Relaxed structures: amorphous Zr50Ti45Ba5 oxide

A learned potential made each cell by melting and quenching, and DFT then relaxed it at 0 K.

A cell of the glass, with its volume free (BaO67Ti16Zr17), relaxed in r2SCAN+rVV10:
101
Lattice="10.7668 0 0 0 10.7668 0 0 0 10.7668" pbc="T T T"
O 7.419 4.055 0.015
Ti 1.125 7.134 0.126
O 9.009 0.918 0.192
Ti 9.809 9.82 0.183
O 10.524 5.731 0.294
O 5.084 8.656 0.405
Zr 4.782 1.693 0.508
Zr 8.455 5.649 0.485
O 4.226 3.815 0.748
O 3.17 0.453 0.765
O 0.611 10.621 1.019
Zr 7.982 2.448 1.09
Ti 6.905 9.186 1.071
Ti 0.599 4.281 1.213
O 2.062 5.513 1.184
Ti 4.961 6.982 1.169
O 6.967 7.168 1.155
O 9.51 3.788 1.372
O 8.723 9.27 1.525
O 5.916 10.732 1.455
O 0.974 2.339 1.653
Zr 2.672 9.344 1.72
O 1.163 7.836 1.959
O 3.589 7.567 2.322
O 4.997 2.306 2.475
O 8.756 5.947 2.55
Ti 4.551 4.197 2.567
O 5.523 5.774 2.595
O 7.286 3.569 2.731
Ti 0.395 0.966 2.792
O 7.253 1.037 3.04
O 6.339 8.782 2.971
O 0.413 4.757 3.147
O 9.619 2.048 3.187
O 3.965 10.415 3.159
Zr 1.929 6.38 3.288
Zr 7.287 6.973 3.444
O 1.6 10.176 3.423
Ti 5.795 10.48 3.401
O 3.062 4.568 3.454
Zr 9.103 4.202 3.603
O 9.945 10.426 3.713
Ti 6.238 2.531 4.003
O 1.382 1.775 4.143
Ti 8.634 0.803 4.347
O 8.818 8.063 4.315
O 5.241 3.932 4.53
O 0.95 7.617 4.682
Ti 0.387 9.308 4.748
O 5.247 1.085 4.827
O 7.727 5.407 4.834
Zr 3.038 0.523 4.858
O 3.485 6.677 4.852
O 7.758 2.564 5.02
O 7.275 10.308 5.056
Ti 0.988 3.289 5.33
O 6.499 7.646 5.439
O 9.959 3.84 5.516
O 4.574 9.441 5.494
O 3.01 2.714 5.637
Zr 3.705 4.68 5.726
O 1.638 4.957 5.702
Ti 8.192 8.751 5.827
O 9.483 1.087 5.971
Ti 4.511 7.645 5.973
O 1.449 10.384 5.952
O 10.039 9.263 6.33
Ti 7.077 5.927 6.488
O 5.222 5.783 6.554
Zr 5.706 10.739 6.764
O 3.76 0.716 6.878
O 0.848 2.386 6.935
Zr 8.527 2.844 6.901
O 8.39 7.263 7.067
Ba 0.37 6.729 7.288
Zr 10.685 0.314 7.437
O 3.418 7.79 7.426
O 6.891 1.554 7.47
O 7.765 4.588 7.47
O 7.467 9.713 7.53
Zr 2.753 2.162 7.731
O 3.341 4.168 7.872
O 9.345 1.844 8.419
O 5.991 7.457 8.495
O 5.026 10.049 8.603
Ti 7.616 8.051 8.724
O 1.441 0.775 8.778
O 9.713 10.172 8.958
Zr 7.853 0.559 9.093
Zr 4.19 8.361 9.22
O 1.833 6.209 9.383
O 8.483 6.768 9.602
O 3.468 2.226 9.703
Zr 3.071 4.684 9.904
O 7.543 9.453 10.087
O 1.348 3.531 10.293
O 10.614 8.279 10.342
O 6.565 1.635 10.37
O 4.354 6.297 10.381
O 2.533 8.565 10.551
Zr 1.63 1.456 10.658

A cell of the glass, with its volume free (Ba2O66Ti15Zr17), relaxed in r2SCAN+rVV10:
100
Lattice="10.8066 0 0 0 10.8066 0 0 0 10.8066" pbc="T T T"
O 2.743 5.273 0.036
Ti 0.733 10.674 0.292
O 10.75 1.604 0.395
Ba 3.248 7.922 0.634
O 8.825 8.139 0.583
O 4.699 0.714 0.967
O 4.731 4.142 1.078
O 8.189 5.447 1.12
O 2.312 2.709 1.242
O 2.116 0.025 1.472
Ti 6.585 4.28 1.543
O 0.621 6.763 1.558
Ti 10.407 8.243 1.594
O 6.087 8.902 1.564
Ti 6.365 10.688 1.714
Ti 2.863 4.437 1.861
Zr 7.277 7.319 1.879
Ti 0.4 2.566 1.984
O 9.6 3.311 2.115
Zr 10.076 5.299 2.176
O 10.626 9.967 2.17
Zr 3.54 1.477 2.381
O 7.91 0.275 2.522
O 1.078 4.329 2.613
O 6.121 5.777 2.597
O 9.262 7.245 2.806
O 6.461 3.235 2.936
O 3.412 5.988 2.967
O 5.503 0.602 3.32
O 3.701 3.34 3.273
O 2.067 8.553 3.286
O 0.672 1.589 3.476
Zr 1.142 10.368 3.685
O 7.263 7.771 3.92
O 3.024 0.372 3.986
Zr 5.163 4.606 4.14
Ti 3.31 7.514 4.111
O 9.511 5.21 4.233
O 4.651 8.775 4.163
Zr 7.48 0.733 4.403
Ti 8.914 6.834 4.715
O 9.097 10.315 4.818
Ti 4.613 10.74 5.015
O 6.865 4.622 5.233
O 4.925 6.511 5.161
Ti 6.111 8.121 5.311
O 10.425 7.468 5.383
O 6.423 9.986 5.377
O 8.384 2.161 5.48
Ba 0.325 3.47 5.646
O 0.828 10.19 5.702
O 5.238 1.482 5.809
O 2.591 7.405 5.801
O 4.064 4.236 5.891
O 7.627 6.971 6.238
O 3.527 10.019 6.269
Ti 9.775 10.411 6.453
O 2.424 2.086 6.584
Ti 7.093 5.217 6.87
Zr 3.726 6.017 6.955
Zr 0.849 7.621 6.987
O 5.31 8.226 7.149
O 1.525 5.634 7.165
Zr 1.85 0.327 7.328
Zr 4.24 2.638 7.254
O 8.334 0.254 7.371
O 10.699 1.141 7.37
Zr 7.761 2.335 7.381
O 6.158 3.521 7.448
O 10.003 8.901 7.521
O 8.585 4.369 7.624
O 1.926 9.098 7.99
Ti 3.822 9.09 7.975
O 5.687 5.825 8.068
O 3.696 0.365 8.316
O 3.354 4.51 8.384
O 6.457 1.119 8.467
O 3.494 7.239 8.649
O 0.677 3.328 8.718
O 0.186 6.855 8.862
Zr 6.184 7.615 9.062
O 7.631 9.09 9.056
Ti 10.682 1.82 9.241
O 8.859 2.282 9.198
O 8.156 6.592 9.228
Ti 7.992 0.072 9.286
Zr 1.355 5.148 9.252
O 1.341 0.528 9.44
O 4.465 2.628 9.437
Zr 9.584 8.278 9.452
O 4.867 9.297 9.565
Zr 5.029 0.721 9.78
Zr 8.624 4.712 9.824
O 9.678 10.508 9.835
Zr 4.776 4.641 9.898
O 6.801 3.975 10.381
O 10.454 4.815 10.627
O 5.626 6.612 10.692
O 0.508 8.817 10.744
O 6.93 0.329 10.784

A cell of the glass, with its volume free (BaO67Ti16Zr17), relaxed in r2SCAN+rVV10:
101
Lattice="10.6282 0 0 0 10.6282 0 0 0 10.6282" pbc="T T T"
O 3.765 4.472 0.148
O 4.1 8.553 0.104
O 3.267 1.43 0.457
Zr 2.106 3.319 0.458
Zr 9.208 2.361 0.733
Zr 7.539 6.032 0.65
O 6.05 10.061 0.671
Zr 4.021 6.483 0.769
O 2.144 7.065 0.837
O 7.143 2.368 0.851
Zr 7.86 9.407 0.905
O 9.011 0.407 1.355
O 0.21 3.543 1.444
O 5.891 6.699 1.646
O 2.186 9.627 1.614
Zr 4.293 10.15 1.785
Ba 0.071 6.403 1.931
O 8.425 7.654 1.955
O 7.619 4.769 2.181
O 0.518 1.154 2.508
O 5.288 1.219 2.511
Ti 6.768 2.453 2.517
O 2.494 3.15 2.553
O 5.305 3.624 2.643
O 8.791 2.45 2.833
O 3.825 5.88 2.753
O 7.646 9.864 3.012
Ti 1.316 10.307 3.073
Ti 9.034 0.483 3.308
O 4.422 8.807 3.294
Ti 4.003 2.437 3.355
Zr 5.948 5.46 3.358
O 10.243 9.529 3.368
O 3.006 0.62 3.48
Zr 0.56 2.953 3.582
O 1.081 5.11 3.887
Zr 8.369 8.191 4.073
O 7.377 1.378 4.39
O 7.517 6.372 4.406
Zr 2.89 5.644 4.485
O 9.772 3.965 4.658
O 10.01 1.356 4.798
O 3.904 3.97 4.845
O 10.033 7.234 4.77
O 4.629 1.721 4.961
O 6.607 3.879 5.007
O 5.125 6.31 5.122
Ti 4.617 8.273 5.068
O 6.48 8.653 5.066
O 1.764 2.466 5.236
Ti 8.295 2.982 5.178
O 1.459 10.263 5.264
Ti 3.108 0.667 5.504
O 2.903 7.433 5.495
O 8.69 9.899 5.491
Zr 10.364 5.624 5.801
O 4.412 10.028 5.793
Zr 6.687 10.529 5.792
Ti 10.412 10.562 6.059
Ti 6.995 5.856 6.281
Zr 5.014 3.229 6.434
O 8.498 4.92 6.449
O 1.746 5.305 6.422
O 8.527 2.256 6.764
O 6.141 1.587 6.924
O 3.273 1.634 7.134
Zr 1.871 3.255 7.152
O 7.521 7.258 7.313
O 4.713 7.938 7.252
O 0.117 1.082 7.492
O 6.004 4.739 7.464
Zr 3.213 6.595 7.545
O 10.595 3.806 7.643
O 10.228 9.285 7.597
O 3.597 4.377 7.669
O 10.233 6.486 7.762
O 6.744 9.945 7.825
Ti 9.44 2.346 8.351
Zr 8.907 7.903 8.603
Ti 6.253 1.066 8.665
O 2.194 7.678 8.745
O 5.023 2.541 9.002
Zr 5.446 8.594 8.999
O 2.068 2.599 9.147
Ti 10.311 5.133 9.106
O 4.691 10.566 9.067
O 7.896 1.596 9.156
Ti 5.062 4.433 9.245
Ti 10.611 10.303 9.179
Ti 3.222 1.096 9.303
O 4.563 6.41 9.281
O 1.955 10.358 9.341
O 9.191 3.729 9.72
O 8.837 9.727 9.673
O 10.354 1.412 9.896
O 1.169 4.946 9.996
O 7.122 7.855 9.993
O 6.533 4.779 10.119
O 9.27 6.391 10.123
O 0.26 8.758 10.342
Ti 2.043 8.577 10.363
